Relaxed structures: Pmc21 InGaN2(100) [wurtzite (11-20)] on I4mm BaSrTi2O6(110) [perovskite (100)]

1 cell of InGaN2(100) on 1 of BaSrTi2O6(110), with [010] along [1-11]; the film is strained by +2.6% and −4.4% in the plane and +1.2% along its normal. The learned potential PET-MAD placed the film on the substrate, for up to three pairs of terminations. DFT then relaxed up to 6 Å on each side of the interface, with the rest of the substrate held and the rest of the film rigid, and the same atoms of each slab alone.

The interface (5 Ba, 14 Ga, 14 In, 28 N, 30 O, 5 Sr and 10 Ti atoms), relaxed in r2SCAN+rVV10:
106
Lattice="5.5915 0 0 -0.0288 5.5914 0 0 0 56" pbc="T T F"
O 2.719 0.034 7.228
Ba 2.768 2.816 7.218
O 5.54 2.867 7.228
Sr 0 0.008 7.503
Ti 2.793 0.007 9.126
O 4.146 1.434 9.137
Ti -0.013 2.805 9.125
O 1.347 1.451 9.153
O 1.335 4.23 9.169
O 4.117 4.235 9.15
Ba 5.572 0.024 11.183
O 2.752 0.059 11.156
Sr 2.778 2.807 11.178
O 5.513 2.838 11.156
O 1.331 1.457 13.112
O 4.134 1.45 13.107
Ti -0.013 2.795 13.112
O 1.324 4.246 13.117
O 4.112 4.253 13.112
Ti 2.768 5.59 13.112
O 2.739 0.049 15.084
Sr 5.584 0.007 15.084
Ba 2.758 2.819 15.084
O 5.528 2.852 15.084
O 1.331 1.457 17.055
O 4.134 1.45 17.06
Ti -0.013 2.795 17.055
O 1.324 4.246 17.05
O 4.112 4.253 17.055
Ti 2.768 5.59 17.055
Ba 5.568 0.024 19.027
O 2.747 0.056 19.027
Sr 2.774 2.803 19.027
O 5.521 2.845 19.027
O 1.323 1.467 21.022
O 4.148 1.455 20.961
Ti 5.532 2.754 21.006
O 4.093 4.241 20.959
O 1.324 4.272 21.026
Ti 2.751 5.549 21.004
Ba 2.716 2.779 22.915
Sr 5.539 5.527 22.892
O 2.867 0.077 22.979
O 5.441 2.912 22.977
O 0.998 1.227 24.812
O 1.609 4.073 24.867
Ti 5.487 2.69 25.004
Ti 2.772 5.503 25.005
O 4.42 4.643 25.091
O 3.835 1.836 25.158
In 2.385 2.417 26.731
In 0.27 5.213 26.69
N 2.352 0.24 26.917
N 0.328 3.025 26.912
N 4.964 0.44 28.422
N 3.324 3.244 28.438
Ga 5.06 2.392 28.501
Ga 3.195 5.196 28.5
In 2.335 2.372 30.133
In 0.329 5.164 30.122
N 2.4 0.197 30.175
N 0.292 2.989 30.174
N 4.985 0.416 31.832
Ga 5.048 2.371 31.832
N 3.305 3.217 31.833
Ga 3.212 5.179 31.832
N 2.407 0.184 33.523
In 2.327 2.367 33.524
N 0.279 2.973 33.524
In 0.337 5.15 33.523
N 4.985 0.416 35.214
Ga 5.048 2.371 35.215
N 3.305 3.217 35.215
Ga 3.212 5.179 35.215
N 2.407 0.184 36.905
In 2.327 2.367 36.907
N 0.279 2.973 36.906
In 0.337 5.15 36.906
N 4.985 0.416 38.597
Ga 5.048 2.371 38.597
N 3.305 3.217 38.598
Ga 3.212 5.179 38.597
N 2.407 0.184 40.288
In 2.327 2.367 40.289
N 0.279 2.973 40.289
In 0.337 5.15 40.288
N 4.985 0.416 41.979
Ga 5.048 2.371 41.98
N 3.305 3.217 41.98
Ga 3.212 5.179 41.98
N 2.407 0.184 43.67
In 2.327 2.367 43.672
N 0.279 2.973 43.671
In 0.337 5.15 43.671
Ga 5.029 2.368 45.33
Ga 3.226 5.167 45.328
N 4.999 0.408 45.375
N 3.283 3.205 45.378
N 2.419 0.202 47.017
N 0.271 3 47.016
In 2.288 2.382 47.118
In 0.373 5.18 47.118
Ga 4.826 2.279 48.475
Ga 3.43 5.072 48.476
N 4.992 0.472 48.791
N 3.287 3.262 48.791

The strained slab of Pmc21 InGaN2(100) [wurtzite (11-20)] alone (14 Ga, 14 In and 28 N atoms), relaxed in r2SCAN+rVV10:
56
Lattice="5.5915 0 0 -0.0288 5.5914 0 0 0 35.84" pbc="T T F"
N 2.42 0.186 6.928
N 0.276 2.978 6.926
In 2.229 2.246 7.006
In 0.44 5.038 7.005
N 4.977 0.426 8.556
Ga 5.057 2.388 8.576
N 3.311 3.224 8.556
Ga 3.205 5.185 8.576
N 2.412 0.187 10.292
In 2.335 2.367 10.277
N 0.283 2.98 10.293
In 0.334 5.158 10.276
N 4.985 0.42 11.965
Ga 5.049 2.375 11.965
N 3.306 3.221 11.966
Ga 3.212 5.183 11.965
N 2.408 0.187 13.656
In 2.327 2.371 13.657
N 0.28 2.977 13.657
In 0.338 5.153 13.656
N 4.985 0.42 15.347
Ga 5.049 2.375 15.348
N 3.306 3.221 15.348
Ga 3.212 5.183 15.348
N 2.408 0.187 17.038
In 2.327 2.371 17.04
N 0.28 2.977 17.039
In 0.338 5.153 17.039
N 4.985 0.42 18.73
Ga 5.049 2.375 18.73
N 3.306 3.221 18.731
Ga 3.212 5.183 18.73
N 2.408 0.187 20.421
In 2.327 2.371 20.422
N 0.28 2.977 20.422
In 0.338 5.153 20.421
N 4.985 0.42 22.112
Ga 5.049 2.375 22.113
N 3.306 3.221 22.113
Ga 3.212 5.183 22.113
N 2.408 0.187 23.803
In 2.327 2.371 23.805
N 0.28 2.977 23.804
In 0.338 5.153 23.804
N 5 0.412 25.508
Ga 5.029 2.372 25.463
N 3.283 3.209 25.511
Ga 3.226 5.17 25.461
N 2.419 0.206 27.15
N 0.271 3.004 27.149
In 2.288 2.386 27.251
In 0.373 5.184 27.251
Ga 4.827 2.283 28.608
Ga 3.43 5.076 28.609
N 4.992 0.475 28.924
N 3.287 3.265 28.924

The interface (5 Ba, 14 Ga, 14 In, 28 N, 30 O, 5 Sr and 10 Ti atoms), relaxed in r2SCAN+rVV10:
106
Lattice="5.5915 0 0 -0.0288 5.5914 0 0 0 56" pbc="T T F"
O 2.719 0.034 7.287
Ba 2.768 2.816 7.276
O 5.54 2.867 7.286
Sr 0 0.008 7.561
Ti 2.793 0.007 9.184
O 4.146 1.434 9.195
O 1.347 1.451 9.211
Ti -0.013 2.805 9.183
O 1.335 4.23 9.227
O 4.117 4.235 9.209
Ba 5.572 0.024 11.241
O 2.752 0.059 11.214
Sr 2.778 2.807 11.236
O 5.513 2.838 11.214
O 1.331 1.457 13.17
O 4.134 1.45 13.165
Ti -0.013 2.795 13.17
O 1.324 4.246 13.175
O 4.112 4.253 13.17
Ti 2.768 5.59 13.17
O 2.739 0.049 15.142
Sr 5.584 0.007 15.142
Ba 2.758 2.819 15.142
O 5.528 2.852 15.142
O 1.331 1.457 17.114
O 4.134 1.45 17.119
Ti -0.013 2.795 17.114
O 1.324 4.246 17.108
O 4.112 4.253 17.114
Ti 2.768 5.59 17.114
Ba 5.568 0.024 19.085
O 2.747 0.056 19.085
Sr 2.774 2.803 19.085
O 5.521 2.845 19.085
O 4.115 1.476 20.979
O 4.094 4.25 20.983
O 1.289 1.448 21.118
Ti 5.507 2.739 21.064
O 1.335 4.266 21.111
Ti 2.761 5.535 21.055
O 3.002 0.082 23.048
Ba 2.688 2.752 22.987
O 5.329 2.934 23.028
Sr 5.548 5.485 22.976
O 1.027 1.324 24.693
O 1.506 4.188 24.733
Ti 5.49 2.676 25.019
Ti 2.732 5.49 25.02
O 3.739 1.926 25.44
O 4.458 4.726 25.408
N 2.048 0.202 26.848
N 0.606 2.984 26.838
Ga 0.309 4.9 26.828
Ga 2.328 2.107 26.867
In 5.145 2.073 28.443
In 3.078 4.876 28.444
N 3.123 2.722 28.516
N 5.103 5.508 28.496
N 0.501 2.943 30.147
N 2.157 0.146 30.151
Ga 2.239 2.099 30.165
Ga 0.39 4.898 30.158
In 5.106 2.099 31.839
N 3.059 2.705 31.839
In 3.117 4.882 31.838
N 5.158 5.507 31.837
N 2.173 0.149 33.529
Ga 2.236 2.104 33.53
N 0.493 2.949 33.53
Ga 0.4 4.911 33.53
In 5.106 2.099 35.222
N 3.059 2.705 35.221
In 3.117 4.882 35.221
N 5.158 5.507 35.22
N 2.173 0.149 36.911
Ga 2.236 2.104 36.912
N 0.493 2.949 36.913
Ga 0.4 4.911 36.912
In 5.106 2.099 38.604
N 3.059 2.705 38.604
In 3.117 4.882 38.603
N 5.158 5.507 38.602
N 2.173 0.149 40.294
Ga 2.236 2.104 40.295
N 0.493 2.949 40.295
Ga 0.4 4.911 40.295
In 5.106 2.099 41.987
N 3.059 2.705 41.986
In 3.117 4.882 41.985
N 5.158 5.507 41.985
N 2.173 0.149 43.676
Ga 2.236 2.104 43.677
N 0.493 2.949 43.678
Ga 0.4 4.911 43.677
In 5.109 2.094 45.359
N 3.058 2.703 45.357
In 3.118 4.885 45.358
N 5.167 5.504 45.358
N 2.17 0.15 47.082
Ga 2.238 2.112 47.072
N 0.493 2.947 47.083
Ga 0.399 4.91 47.072
In 4.985 1.962 48.616
In 3.241 4.753 48.614
N 3.041 2.703 48.727
N 5.182 5.505 48.724

The strained slab of Pmc21 InGaN2(100) [wurtzite (11-20)] alone (14 Ga, 14 In and 28 N atoms), relaxed in r2SCAN+rVV10:
56
Lattice="5.5915 0 0 -0.0288 5.5914 0 0 0 35.84" pbc="T T F"
N 2.178 0.19 6.918
N 0.478 2.981 6.92
Ga 2.015 1.996 7.235
Ga 0.618 4.79 7.235
In 5.069 2.106 8.591
In 3.151 4.902 8.59
N 3.053 2.731 8.696
N 5.167 5.525 8.695
N 2.188 0.138 10.333
N 0.47 2.935 10.332
Ga 2.216 2.097 10.376
Ga 0.416 4.896 10.377
In 5.106 2.098 12.037
N 3.059 2.704 12.037
In 3.116 4.88 12.036
N 5.158 5.506 12.036
N 2.173 0.147 13.727
Ga 2.236 2.102 13.728
N 0.493 2.947 13.728
Ga 0.399 4.909 13.728
In 5.106 2.098 15.42
N 3.059 2.704 15.419
In 3.116 4.88 15.419
N 5.158 5.506 15.418
N 2.173 0.147 17.11
Ga 2.236 2.102 17.11
N 0.493 2.947 17.111
Ga 0.399 4.909 17.11
In 5.106 2.098 18.802
N 3.059 2.704 18.802
In 3.116 4.88 18.801
N 5.158 5.506 18.801
N 2.173 0.147 20.492
Ga 2.236 2.102 20.493
N 0.493 2.947 20.493
Ga 0.399 4.909 20.493
In 5.106 2.098 22.185
N 3.059 2.704 22.184
In 3.116 4.88 22.184
N 5.158 5.506 22.183
N 2.173 0.147 23.875
Ga 2.236 2.102 23.875
N 0.493 2.947 23.876
Ga 0.399 4.909 23.875
In 5.109 2.092 25.557
N 3.057 2.702 25.555
In 3.118 4.883 25.556
N 5.167 5.502 25.556
N 2.17 0.148 27.28
Ga 2.238 2.111 27.27
N 0.493 2.945 27.282
Ga 0.399 4.908 27.27
In 4.985 1.96 28.814
In 3.241 4.751 28.812
N 3.041 2.701 28.925
N 5.182 5.504 28.922

The interface (5 Ba, 14 Ga, 14 In, 28 N, 30 O, 5 Sr and 10 Ti atoms), relaxed in r2SCAN+rVV10:
106
Lattice="5.5915 0 0 -0.0288 5.5914 0 0 0 56" pbc="T T F"
O 4.052 1.434 7.022
O 1.283 1.476 7.028
O 1.266 4.208 7.016
O 4.03 4.243 7.034
Ti 2.86 0.03 7.135
Ti 0.057 2.826 7.132
Ba 5.584 0.033 8.935
Sr 2.8 2.828 8.856
O 2.732 0.042 8.993
O 5.501 2.837 8.991
Ti 2.846 0.019 10.986
O 1.296 1.448 10.976
O 4.104 1.436 10.959
Ti 0.034 2.813 10.985
O 1.292 4.233 10.974
O 4.089 4.256 10.965
O 2.739 0.049 12.931
Sr 5.584 0.007 12.931
Ba 2.758 2.819 12.931
O 5.528 2.852 12.931
O 1.331 1.457 14.902
O 4.134 1.45 14.907
Ti -0.013 2.795 14.902
O 1.324 4.246 14.897
O 4.112 4.253 14.902
Ti 2.768 5.59 14.902
Ba 5.568 0.024 16.874
O 2.747 0.056 16.874
Sr 2.774 2.803 16.874
O 5.521 2.845 16.874
O 1.331 1.457 18.846
O 4.134 1.45 18.841
Ti -0.013 2.795 18.846
O 4.112 4.253 18.846
Ti 2.768 5.59 18.846
O 1.324 4.246 18.851
O 2.752 0.045 20.811
Sr 5.58 0.004 20.797
Ba 2.752 2.818 20.792
O 5.525 2.863 20.81
O 1.325 1.44 22.749
O 4.15 1.442 22.769
Ti 5.549 2.777 22.8
O 1.354 4.227 22.771
O 4.119 4.244 22.791
Ti 2.758 5.581 22.798
Sr 2.692 2.797 24.548
Ba 0.014 0.001 24.678
O 2.74 0.124 24.763
O 5.552 2.838 24.769
In 5.055 2.644 26.99
N 3.02 3.296 26.986
In 3.055 5.423 26.986
N 5.068 0.543 27.144
N 2.1 0.754 28.622
Ga 2.22 2.715 28.648
N 0.469 3.558 28.618
Ga 0.322 5.52 28.709
In 5.084 2.692 30.336
In 3.066 5.486 30.329
N 5.137 0.517 30.399
N 3.031 3.305 30.354
N 2.14 0.738 32.035
Ga 2.204 2.693 32.036
N 0.461 3.538 32.036
Ga 0.367 5.5 32.036
N 5.154 0.505 33.726
In 5.074 2.688 33.728
N 3.026 3.294 33.727
In 3.084 5.471 33.727
N 2.14 0.738 35.418
Ga 2.204 2.693 35.418
N 0.461 3.538 35.419
Ga 0.367 5.5 35.418
N 5.154 0.505 37.108
In 5.074 2.688 37.11
N 3.026 3.294 37.11
In 3.084 5.471 37.109
N 2.14 0.738 38.8
Ga 2.204 2.693 38.801
N 0.461 3.538 38.801
Ga 0.367 5.5 38.801
N 5.154 0.505 40.491
In 5.074 2.688 40.493
N 3.026 3.294 40.492
In 3.084 5.471 40.492
N 2.14 0.738 42.182
Ga 2.204 2.693 42.183
N 0.461 3.538 42.184
Ga 0.367 5.5 42.183
N 5.154 0.505 43.873
In 5.074 2.688 43.875
N 3.026 3.294 43.875
In 3.084 5.471 43.874
Ga 2.185 2.689 45.533
Ga 0.381 5.488 45.532
N 2.155 0.729 45.578
N 0.438 3.526 45.581
N 5.166 0.523 47.22
N 3.017 3.321 47.22
In 5.035 2.703 47.321
In 3.12 5.501 47.322
Ga 1.982 2.6 48.679
Ga 0.585 5.393 48.679
N 2.147 0.793 48.994
N 0.442 3.583 48.995
